Relaxed structures from a DFT study of AlMe2Cl adsorbed on amorphous SiO2 with 4.1 F per nm²

They can include metastable forms and reference structures, such as a clean host or a free molecule. Learned potentials proposed many of the starting structures, and made any amorphous part.

A slab (AlC2ClF6H12O54Si29), relaxed in r2SCAN+rVV10 with the first 34 atoms held:
105
Lattice="12.0481 0 0 -0.1842 12.0409 0 0 0 31" pbc="T T F"
H 6.495 8.504 5
H 1.397 2.37 5.221
H 5.891 4.253 5.189
H 11.44 11.547 5.236
O 0.269 11.591 5.618
O 0.771 2.226 5.933
O 8.161 3.645 6.092
H 10.633 4.226 6.212
Si 6.606 3.958 6.436
Si 6.571 8.685 6.449
Si 0.771 0.764 6.654
O 7.192 10.182 6.744
H 2.94 4.14 6.884
Si 9.444 3.98 7.027
O 5.941 2.668 7.147
O 7.549 7.546 7.092
O 5.076 8.57 7.086
O 2.237 0.405 7.21
O 6.488 5.182 7.481
O 9.145 0.083 7.704
O 11.695 0.874 7.784
O 9.067 5.368 7.81
O 3.884 10.753 7.875
O 9.703 2.679 7.951
Si 7.654 6.183 7.968
Si 7.948 10.878 8
Si 3.326 0.06 8.346
Si 10.2 1.178 8.301
Si 4.285 9.267 8.312
O 8.806 9.659 8.647
O 2.967 8.441 8.835
O 6.863 11.426 9.101
O 5.329 9.28 9.562
O 2.308 11.819 9.685
Si 3.014 4.3 8.331
O 3.01 5.894 8.48
O 4.471 1.164 8.659
Si 5.359 2.515 8.661
O 4.384 3.749 8.987
O 1.804 3.594 9.145
O 7.311 6.451 9.521
Si 2.847 7.029 9.587
O 6.537 2.623 9.784
O 10.348 1.095 9.901
Si 9.184 9.481 10.221
O 1.399 6.807 10.292
O 11.734 3.285 10.542
O 10.664 10.017 10.491
O 4.12 7.047 10.602
O 9.053 3.187 10.74
Si 1.303 3.319 10.664
O 9.007 7.963 10.741
Si 7.103 11.496 10.71
Si 10.462 2.368 10.904
Si 4.961 8.413 10.933
Si 7.622 2.444 10.969
Si 7.653 7.098 10.95
Si 1.998 0.294 11.132
O 7.964 0.87 11.051
O 8.149 10.35 11.099
O 1.955 1.927 11.208
O 0.31 11.818 11.334
O 6.407 7.97 11.509
O 1.695 4.584 11.63
O 5.852 11.368 11.732
Si 1.173 6.124 11.751
Si 11.417 10.606 11.793
O 3.982 9.298 11.859
O 7.962 5.937 12.039
O 0.235 9.35 12.325
O 2.728 11.628 12.264
O 10.724 1.833 12.395
O 11.701 6.109 12.358
O 7.137 2.82 12.472
H 4.934 4.752 12.688
O 1.916 7.183 12.746
O 10.37 11.251 12.868
Si 3.349 10.297 12.967
Si 1.137 8.49 13.364
Si 5.893 11.393 13.377
Si 10.282 0.705 13.452
F 9.259 4.213 13.5
Si 8.594 5.636 13.463
C 4.58 4.499 13.692
H 3.499 4.679 13.689
Si 7.399 1.916 13.807
H 4.713 3.424 13.838
O 6.2 0.854 13.93
O 8.759 1.047 13.852
Si 11.311 6.502 13.901
O 2.257 9.519 13.884
F 7.115 10.532 13.857
O 4.525 10.794 13.94
O 9.7 6.69 13.951
O 0.05 7.831 14.39
F 7.422 5.604 14.549
F 11.168 0.858 14.739
Cl 5.15 7.704 14.684
F 11.702 5.311 14.847
F 7.345 2.883 15.04
Al 5.362 5.607 15.088
C 5.584 5.137 16.952
H 5.908 4.102 17.085
H 6.314 5.783 17.446
H 4.643 5.254 17.498

A slab (AlC2ClF6H12O54Si29), relaxed in r2SCAN+rVV10 with the first 34 atoms held:
105
Lattice="12.0481 0 0 -0.1842 12.0409 0 0 0 31" pbc="T T F"
H 6.495 8.504 5
H 1.397 2.37 5.221
H 5.891 4.253 5.189
H 11.44 11.547 5.236
O 0.269 11.591 5.618
O 0.771 2.226 5.933
O 8.161 3.645 6.092
H 10.633 4.226 6.212
Si 6.606 3.958 6.436
Si 6.571 8.685 6.449
Si 0.771 0.764 6.654
O 7.192 10.182 6.744
H 2.94 4.14 6.884
Si 9.444 3.98 7.027
O 5.941 2.668 7.147
O 7.549 7.546 7.092
O 5.076 8.57 7.086
O 2.237 0.405 7.21
O 6.488 5.182 7.481
O 9.145 0.083 7.704
O 11.695 0.874 7.784
O 9.067 5.368 7.81
O 3.884 10.753 7.875
O 9.703 2.679 7.951
Si 7.654 6.183 7.968
Si 7.948 10.878 8
Si 3.326 0.06 8.346
Si 10.2 1.178 8.301
Si 4.285 9.267 8.312
O 8.806 9.659 8.647
O 2.967 8.441 8.835
O 6.863 11.426 9.101
O 5.329 9.28 9.562
O 2.308 11.819 9.685
Si 3.011 4.293 8.329
O 3.005 5.889 8.465
O 4.468 1.165 8.657
Si 5.358 2.515 8.659
O 4.382 3.748 8.987
O 1.805 3.584 9.147
O 7.305 6.456 9.518
Si 2.854 7.022 9.572
O 6.535 2.619 9.776
O 10.349 1.103 9.902
Si 9.178 9.481 10.227
O 1.408 6.8 10.282
O 11.726 3.295 10.538
O 10.651 10.025 10.534
O 4.132 7.031 10.582
O 9.035 3.191 10.747
Si 1.295 3.307 10.663
O 9.005 7.961 10.735
Si 7.098 11.498 10.71
Si 10.449 2.38 10.904
Si 4.975 8.395 10.918
Si 7.605 2.446 10.976
Si 7.663 7.08 10.955
Si 2.001 0.275 11.141
O 7.957 0.872 11.054
O 8.134 10.344 11.099
O 1.934 1.909 11.211
O 0.335 11.765 11.386
O 6.407 7.949 11.522
O 1.706 4.573 11.628
Si 1.18 6.112 11.734
O 5.845 11.363 11.731
O 3.999 9.255 11.868
Si 11.378 10.609 11.856
O 7.98 5.919 12.026
O 11.704 6.108 12.324
O 2.768 11.615 12.253
O 10.713 1.859 12.394
O 0.131 9.315 12.428
O 7.074 2.821 12.462
O 1.9 7.18 12.738
O 10.335 11.302 12.895
Si 3.37 10.279 12.956
Si 1.129 8.478 13.376
Si 5.901 11.389 13.376
Si 10.254 0.76 13.478
Si 8.509 5.666 13.514
F 9.143 4.223 13.591
Si 7.348 1.943 13.816
F 7.136 10.541 13.849
O 6.172 0.848 13.929
O 8.724 1.101 13.851
Si 11.282 6.405 13.868
O 9.704 6.68 13.916
O 2.278 9.484 13.858
O 4.556 10.729 13.941
O 0.09 7.71 14.446
F 7.342 5.796 14.537
F 11.13 0.979 14.754
F 11.688 5.188 14.766
F 7.243 2.906 15.041
Cl 11.877 10.355 15.97
H 2.586 8.188 16.417
Al 0.012 8.265 16.441
H 9.527 7.769 16.508
H 10.428 6.307 16.943
H 1.924 6.62 16.895
C 10.416 7.398 17.023
C 1.791 7.702 16.99
H 1.976 7.947 18.04
H 10.27 7.617 18.086

A slab (AlC2ClF6H12O54Si29), relaxed in r2SCAN+rVV10 with the first 34 atoms held:
105
Lattice="12.0481 0 0 -0.1842 12.0409 0 0 0 31" pbc="T T F"
H 6.495 8.504 5
H 1.397 2.37 5.221
H 5.891 4.253 5.189
H 11.44 11.547 5.236
O 0.269 11.591 5.618
O 0.771 2.226 5.933
O 8.161 3.645 6.092
H 10.633 4.226 6.212
Si 6.606 3.958 6.436
Si 6.571 8.685 6.449
Si 0.771 0.764 6.654
O 7.192 10.182 6.744
H 2.94 4.14 6.884
Si 9.444 3.98 7.027
O 5.941 2.668 7.147
O 7.549 7.546 7.092
O 5.076 8.57 7.086
O 2.237 0.405 7.21
O 6.488 5.182 7.481
O 9.145 0.083 7.704
O 11.695 0.874 7.784
O 9.067 5.368 7.81
O 3.884 10.753 7.875
O 9.703 2.679 7.951
Si 7.654 6.183 7.968
Si 7.948 10.878 8
Si 3.326 0.06 8.346
Si 10.2 1.178 8.301
Si 4.285 9.267 8.312
O 8.806 9.659 8.647
O 2.967 8.441 8.835
O 6.863 11.426 9.101
O 5.329 9.28 9.562
O 2.308 11.819 9.685
Si 3.006 4.301 8.327
O 3.013 5.897 8.457
O 4.473 1.161 8.657
Si 5.353 2.517 8.657
O 4.373 3.745 8.988
O 1.788 3.609 9.141
O 7.318 6.457 9.52
Si 2.853 7.022 9.574
O 6.539 2.63 9.769
O 10.349 1.107 9.905
Si 9.184 9.49 10.225
O 1.411 6.792 10.286
O 10.657 10.044 10.516
O 11.745 3.284 10.573
O 4.139 7.028 10.575
Si 1.32 3.315 10.669
O 9.015 7.973 10.739
Si 7.097 11.502 10.709
O 9.046 3.192 10.755
Si 10.46 2.381 10.908
Si 4.979 8.389 10.92
Si 7.608 2.455 10.966
Si 7.677 7.082 10.956
Si 2.014 0.289 11.14
O 7.953 0.88 11.052
O 8.148 10.361 11.102
O 1.987 1.92 11.172
O 0.321 11.827 11.367
O 6.418 7.948 11.518
O 1.733 4.577 11.63
Si 1.19 6.11 11.748
O 5.844 11.367 11.728
Si 11.422 10.617 11.817
O 4.016 9.236 11.892
O 8.006 5.925 12.025
O 2.767 11.576 12.221
O 10.698 1.842 12.41
O 11.721 6.089 12.35
O 0.221 9.359 12.362
O 7.076 2.834 12.453
O 1.929 7.185 12.729
O 10.373 11.269 12.907
Si 3.362 10.265 12.963
Si 10.191 0.717 13.419
Si 1.138 8.472 13.37
Si 5.878 11.401 13.372
Si 8.545 5.668 13.511
F 9.178 4.223 13.578
O 8.682 1.059 13.822
Si 7.32 1.946 13.798
O 6.136 0.866 13.916
Si 11.311 6.473 13.892
O 9.714 6.695 13.935
O 2.277 9.486 13.885
F 7.123 10.572 13.86
O 4.544 10.736 13.946
Cl 1.868 1.713 14.412
O 0.068 7.793 14.393
F 7.368 5.766 14.53
F 10.983 0.901 14.815
F 11.693 5.273 14.831
F 7.273 2.891 15.04
H 0.375 10.577 15.594
Al 0.582 1.061 16.009
C 0.552 11.217 16.464
H 11.703 3.352 16.636
H 1.546 10.958 16.837
C 12.007 2.462 17.193
H -0.167 10.92 17.232
H 11.157 2.139 17.8
H 0.742 2.778 17.888

A slab (AlC2ClF6H12O54Si29), relaxed in r2SCAN+rVV10 with the first 34 atoms held:
105
Lattice="12.0481 0 0 -0.1842 12.0409 0 0 0 31" pbc="T T F"
H 6.495 8.504 5
H 1.397 2.37 5.221
H 5.891 4.253 5.189
H 11.44 11.547 5.236
O 0.269 11.591 5.618
O 0.771 2.226 5.933
O 8.161 3.645 6.092
H 10.633 4.226 6.212
Si 6.606 3.958 6.436
Si 6.571 8.685 6.449
Si 0.771 0.764 6.654
O 7.192 10.182 6.744
H 2.94 4.14 6.884
Si 9.444 3.98 7.027
O 5.941 2.668 7.147
O 7.549 7.546 7.092
O 5.076 8.57 7.086
O 2.237 0.405 7.21
O 6.488 5.182 7.481
O 9.145 0.083 7.704
O 11.695 0.874 7.784
O 9.067 5.368 7.81
O 3.884 10.753 7.875
O 9.703 2.679 7.951
Si 7.654 6.183 7.968
Si 7.948 10.878 8
Si 3.326 0.06 8.346
Si 10.2 1.178 8.301
Si 4.285 9.267 8.312
O 8.806 9.659 8.647
O 2.967 8.441 8.835
O 6.863 11.426 9.101
O 5.329 9.28 9.562
O 2.308 11.819 9.685
Si 3.009 4.294 8.331
O 2.999 5.889 8.471
O 4.468 1.165 8.657
Si 5.358 2.515 8.66
O 4.38 3.747 8.987
O 1.8 3.59 9.152
O 7.311 6.452 9.521
Si 2.854 7.025 9.576
O 6.532 2.617 9.782
O 10.346 1.1 9.903
Si 9.181 9.475 10.222
O 1.412 6.815 10.295
O 11.722 3.287 10.545
O 10.664 10.009 10.495
O 4.133 7.031 10.584
Si 1.29 3.311 10.667
O 9.009 7.958 10.735
Si 7.1 11.492 10.71
O 9.034 3.184 10.754
Si 10.447 2.37 10.915
Si 4.977 8.395 10.92
Si 7.603 2.44 10.982
Si 7.668 7.077 10.96
Si 2 0.284 11.135
O 7.955 0.867 11.059
O 8.142 10.342 11.095
O 1.942 1.918 11.213
O 0.327 11.786 11.355
O 6.408 7.946 11.522
O 1.686 4.581 11.635
Si 1.166 6.121 11.739
O 5.842 11.355 11.726
Si 11.382 10.614 11.809
O 3.992 9.252 11.868
O 7.994 5.923 12.036
O 11.685 6.147 12.316
O 2.752 11.616 12.254
O 10.711 1.852 12.407
O 0.163 9.344 12.393
O 7.077 2.81 12.471
O 1.886 7.172 12.766
O 10.322 11.293 12.829
Si 3.364 10.282 12.952
Si 1.122 8.49 13.364
Si 5.9 11.378 13.372
Si 10.253 0.725 13.468
Si 8.515 5.639 13.522
F 9.148 4.194 13.576
Si 7.357 1.928 13.822
F 7.125 10.516 13.833
O 6.179 0.835 13.929
O 8.734 1.086 13.863
Si 11.291 6.429 13.873
O 2.267 9.495 13.86
O 4.546 10.734 13.937
O 9.708 6.634 13.966
O 0.041 7.788 14.435
F 7.338 5.745 14.537
F 11.16 0.868 14.737
F 11.787 5.221 14.736
F 7.253 2.887 15.051
Cl 9.702 9.668 15.559
H 0.967 10.685 16.006
Al 11.449 8.643 16.263
H 1.873 9.328 16.683
C 0.897 9.819 16.668
H 10.252 6.404 16.831
C 11.073 7 17.239
H 11.941 6.345 17.342
H 0.734 10.219 17.675
H 10.764 7.273 18.254

A slab (AlC2ClF6H12O54Si29), relaxed in r2SCAN+rVV10 with the first 34 atoms held:
105
Lattice="12.0481 0 0 -0.1842 12.0409 0 0 0 31" pbc="T T F"
H 6.495 8.504 5
H 1.397 2.37 5.221
H 5.891 4.253 5.189
H 11.44 11.547 5.236
O 0.269 11.591 5.618
O 0.771 2.226 5.933
O 8.161 3.645 6.092
H 10.633 4.226 6.212
Si 6.606 3.958 6.436
Si 6.571 8.685 6.449
Si 0.771 0.764 6.654
O 7.192 10.182 6.744
H 2.94 4.14 6.884
Si 9.444 3.98 7.027
O 5.941 2.668 7.147
O 7.549 7.546 7.092
O 5.076 8.57 7.086
O 2.237 0.405 7.21
O 6.488 5.182 7.481
O 9.145 0.083 7.704
O 11.695 0.874 7.784
O 9.067 5.368 7.81
O 3.884 10.753 7.875
O 9.703 2.679 7.951
Si 7.654 6.183 7.968
Si 7.948 10.878 8
Si 3.326 0.06 8.346
Si 10.2 1.178 8.301
Si 4.285 9.267 8.312
O 8.806 9.659 8.647
O 2.967 8.441 8.835
O 6.863 11.426 9.101
O 5.329 9.28 9.562
O 2.308 11.819 9.685
Si 2.937 4.284 8.341
O 2.965 5.881 8.475
Si 5.318 2.53 8.629
O 4.474 1.155 8.654
O 4.305 3.721 8.99
O 1.716 3.581 9.166
O 7.395 6.447 9.547
O 6.559 2.7 9.643
Si 2.877 7.02 9.59
O 10.281 1.084 9.914
Si 9.314 9.548 10.188
O 1.489 6.751 10.382
O 10.869 9.895 10.372
O 4.194 7.029 10.552
O 11.719 3.145 10.737
Si 1.291 3.24 10.706
O 9.011 3.241 10.743
Si 7.192 11.568 10.697
O 9.04 8.069 10.762
Si 7.526 2.593 10.914
Si 5.015 8.397 10.913
Si 10.351 2.316 10.973
Si 7.733 7.139 10.961
O 8.428 10.598 11.045
O 7.794 1.016 11.131
Si 2.041 0.239 11.164
O 1.992 1.866 11.213
O 6.464 8.001 11.491
O 0.377 11.719 11.459
O 1.763 4.478 11.667
Si 11.692 10.294 11.723
O 5.983 11.228 11.721
Si 1.309 6.028 11.826
O 0.775 9.133 11.947
O 4.064 9.225 11.908
O 6.812 3.183 12.24
O 8.093 6.102 12.154
O 2.876 11.605 12.233
O 11.845 6.064 12.441
O 10.31 1.733 12.483
O 2.147 7.001 12.846
Si 3.493 10.299 12.972
H 9.988 11.342 13.131
C 10.614 10.455 13.209
Si 1.41 8.408 13.258
Si 5.974 11.551 13.324
H 9.957 9.596 13.362
O 6.035 1.074 13.631
Si 6.809 2.484 13.704
Si 8.355 6.401 13.716
Si 9.9 2.33 13.936
F 10.267 3.873 13.863
Si 11.447 6.58 13.937
O 2.421 9.493 13.899
O 4.697 10.789 13.93
O 9.869 6.821 14.03
F 7.302 11.001 13.967
H 11.233 10.521 14.111
O 8.316 2.23 14.207
F 7.454 7.592 14.202
O 0.19 7.973 14.244
Cl 1.816 1.487 14.644
F 7.955 5.142 14.555
F 6 3.374 14.701
F 11.915 5.559 15.035
O 10.697 1.585 15.085
Al 0.063 0.763 15.528
H 0.549 10.551 16.45
C -0.122 11.348 16.78
H 10.927 10.928 16.91
H 0.234 11.675 17.76

A slab (AlC2ClF6H12O54Si29), relaxed in r2SCAN+rVV10 with the first 34 atoms held:
105
Lattice="12.0481 0 0 -0.1842 12.0409 0 0 0 31" pbc="T T F"
H 6.495 8.504 5
H 1.397 2.37 5.221
H 5.891 4.253 5.189
H 11.44 11.547 5.236
O 0.269 11.591 5.618
O 0.771 2.226 5.933
O 8.161 3.645 6.092
H 10.633 4.226 6.212
Si 6.606 3.958 6.436
Si 6.571 8.685 6.449
Si 0.771 0.764 6.654
O 7.192 10.182 6.744
H 2.94 4.14 6.884
Si 9.444 3.98 7.027
O 5.941 2.668 7.147
O 7.549 7.546 7.092
O 5.076 8.57 7.086
O 2.237 0.405 7.21
O 6.488 5.182 7.481
O 9.145 0.083 7.704
O 11.695 0.874 7.784
O 9.067 5.368 7.81
O 3.884 10.753 7.875
O 9.703 2.679 7.951
Si 7.654 6.183 7.968
Si 7.948 10.878 8
Si 3.326 0.06 8.346
Si 10.2 1.178 8.301
Si 4.285 9.267 8.312
O 8.806 9.659 8.647
O 2.967 8.441 8.835
O 6.863 11.426 9.101
O 5.329 9.28 9.562
O 2.308 11.819 9.685
Si 2.95 4.286 8.341
O 2.984 5.883 8.481
Si 5.322 2.526 8.629
O 4.47 1.157 8.653
O 4.315 3.722 8.991
O 1.732 3.592 9.175
O 7.377 6.447 9.541
O 6.556 2.687 9.648
Si 2.889 7.023 9.592
O 10.274 1.074 9.914
Si 9.317 9.537 10.189
O 10.88 9.87 10.335
O 1.497 6.755 10.379
O 4.188 7.041 10.575
Si 1.26 3.237 10.694
O 9.004 3.233 10.737
O 11.694 3.152 10.671
Si 7.205 11.561 10.698
O 9.039 8.051 10.752
Si 7.524 2.581 10.917
Si 5.019 8.411 10.915
Si 10.344 2.309 10.968
Si 7.723 7.14 10.951
O 8.433 10.586 11.043
O 7.81 1.009 11.13
Si 2.008 0.233 11.159
O 1.951 1.865 11.225
O 0.34 11.715 11.423
O 6.466 8.016 11.488
O 1.671 4.477 11.689
Si 11.7 10.272 11.679
O 5.995 11.232 11.728
Si 1.244 6.033 11.802
O 0.86 9.161 11.861
O 4.069 9.261 11.887
O 8.042 6.082 12.14
O 6.81 3.161 12.247
O 11.752 6.171 12.341
O 2.823 11.614 12.26
O 10.362 1.782 12.499
O 2.04 6.962 12.899
O 10.771 10.232 12.969
Si 3.496 10.316 12.969
Si 1.423 8.441 13.193
Si 6.01 11.525 13.337
F 10.135 4.103 13.501
O 6.148 1.043 13.683
Si 6.862 2.483 13.722
Si 8.272 6.407 13.698
Si 11.338 6.658 13.828
Si 9.956 2.549 13.88
O 2.477 9.427 13.88
O 4.692 10.818 13.924
O 9.777 6.907 13.978
F 7.302 10.894 13.971
O 0.05 8.134 14.138
O 8.386 2.32 14.213
F 7.31 7.551 14.17
F 7.949 5.161 14.585
Al 10.999 9.804 14.635
F 6.021 3.357 14.708
F 11.887 5.688 14.931
H 0.013 2.278 15.075
C 11.003 2.157 15.312
H 8.628 9.125 15.366
Cl 0.443 11.052 15.508
H 10.859 1.131 15.651
C 9.579 9.336 15.85
H 10.755 2.83 16.135
H 9.841 8.474 16.472
H 9.422 10.172 16.537

A slab (AlC2ClF6H12O54Si29), relaxed in r2SCAN+rVV10 with the first 34 atoms held:
105
Lattice="12.0481 0 0 -0.1842 12.0409 0 0 0 31" pbc="T T F"
H 6.495 8.504 5
H 1.397 2.37 5.221
H 5.891 4.253 5.189
H 11.44 11.547 5.236
O 0.269 11.591 5.618
O 0.771 2.226 5.933
O 8.161 3.645 6.092
H 10.633 4.226 6.212
Si 6.606 3.958 6.436
Si 6.571 8.685 6.449
Si 0.771 0.764 6.654
O 7.192 10.182 6.744
H 2.94 4.14 6.884
Si 9.444 3.98 7.027
O 5.941 2.668 7.147
O 7.549 7.546 7.092
O 5.076 8.57 7.086
O 2.237 0.405 7.21
O 6.488 5.182 7.481
O 9.145 0.083 7.704
O 11.695 0.874 7.784
O 9.067 5.368 7.81
O 3.884 10.753 7.875
O 9.703 2.679 7.951
Si 7.654 6.183 7.968
Si 7.948 10.878 8
Si 3.326 0.06 8.346
Si 10.2 1.178 8.301
Si 4.285 9.267 8.312
O 8.806 9.659 8.647
O 2.967 8.441 8.835
O 6.863 11.426 9.101
O 5.329 9.28 9.562
O 2.308 11.819 9.685
Si 2.943 4.276 8.335
O 2.945 5.872 8.488
Si 5.317 2.529 8.63
O 4.468 1.159 8.651
O 4.317 3.731 8.987
O 1.73 3.534 9.13
O 7.373 6.438 9.546
Si 2.867 7.024 9.588
O 6.542 2.675 9.662
O 10.295 1.085 9.917
Si 9.299 9.526 10.193
O 1.47 6.788 10.376
O 10.851 9.86 10.404
O 4.177 7.035 10.559
Si 1.283 3.233 10.67
O 9 3.234 10.696
O 11.711 3.183 10.673
Si 7.188 11.559 10.699
O 9.019 8.043 10.757
Si 10.357 2.341 10.95
Si 7.532 2.57 10.914
Si 4.996 8.407 10.913
Si 7.7 7.134 10.96
O 7.828 0.997 11.126
O 8.402 10.564 11.051
Si 2.012 0.227 11.16
O 1.945 1.854 11.216
O 0.357 11.685 11.435
O 6.442 8.011 11.491
O 1.772 4.489 11.595
O 5.972 11.247 11.725
Si 1.321 6.027 11.801
Si 11.65 10.288 11.764
O 4.042 9.247 11.896
O 0.707 9.101 12.029
O 8.028 6.109 12.175
O 6.846 3.137 12.265
O 2.823 11.607 12.265
O 11.848 6.042 12.42
O 10.359 1.845 12.496
O 2.151 6.982 12.837
Si 3.473 10.303 12.981
H 9.928 11.374 13.099
C 10.576 10.509 13.236
F 9.88 4.219 13.258
Si 1.413 8.373 13.295
Si 6 11.507 13.341
H 9.941 9.646 13.443
O 6.186 1.019 13.714
Si 6.89 2.464 13.743
Si 8.306 6.47 13.718
Si 9.922 2.708 13.806
Si 11.388 6.579 13.87
O 2.43 9.46 13.915
O 4.678 10.808 13.928
F 7.286 10.837 13.948
O 9.838 6.898 13.986
H 11.194 10.688 14.119
O 8.418 2.317 14.244
F 7.446 7.705 14.16
O 0.232 7.853 14.313
F 6.054 3.348 14.724
Cl 1.993 3.391 14.681
F 7.909 5.284 14.658
O 10.947 2.662 15
F 11.696 5.414 14.978
Al 0.16 3.595 15.716
C 0.099 3.954 17.604
H 11.148 4.261 17.922
H 0.801 4.74 17.893
H 0.36 3.064 18.183
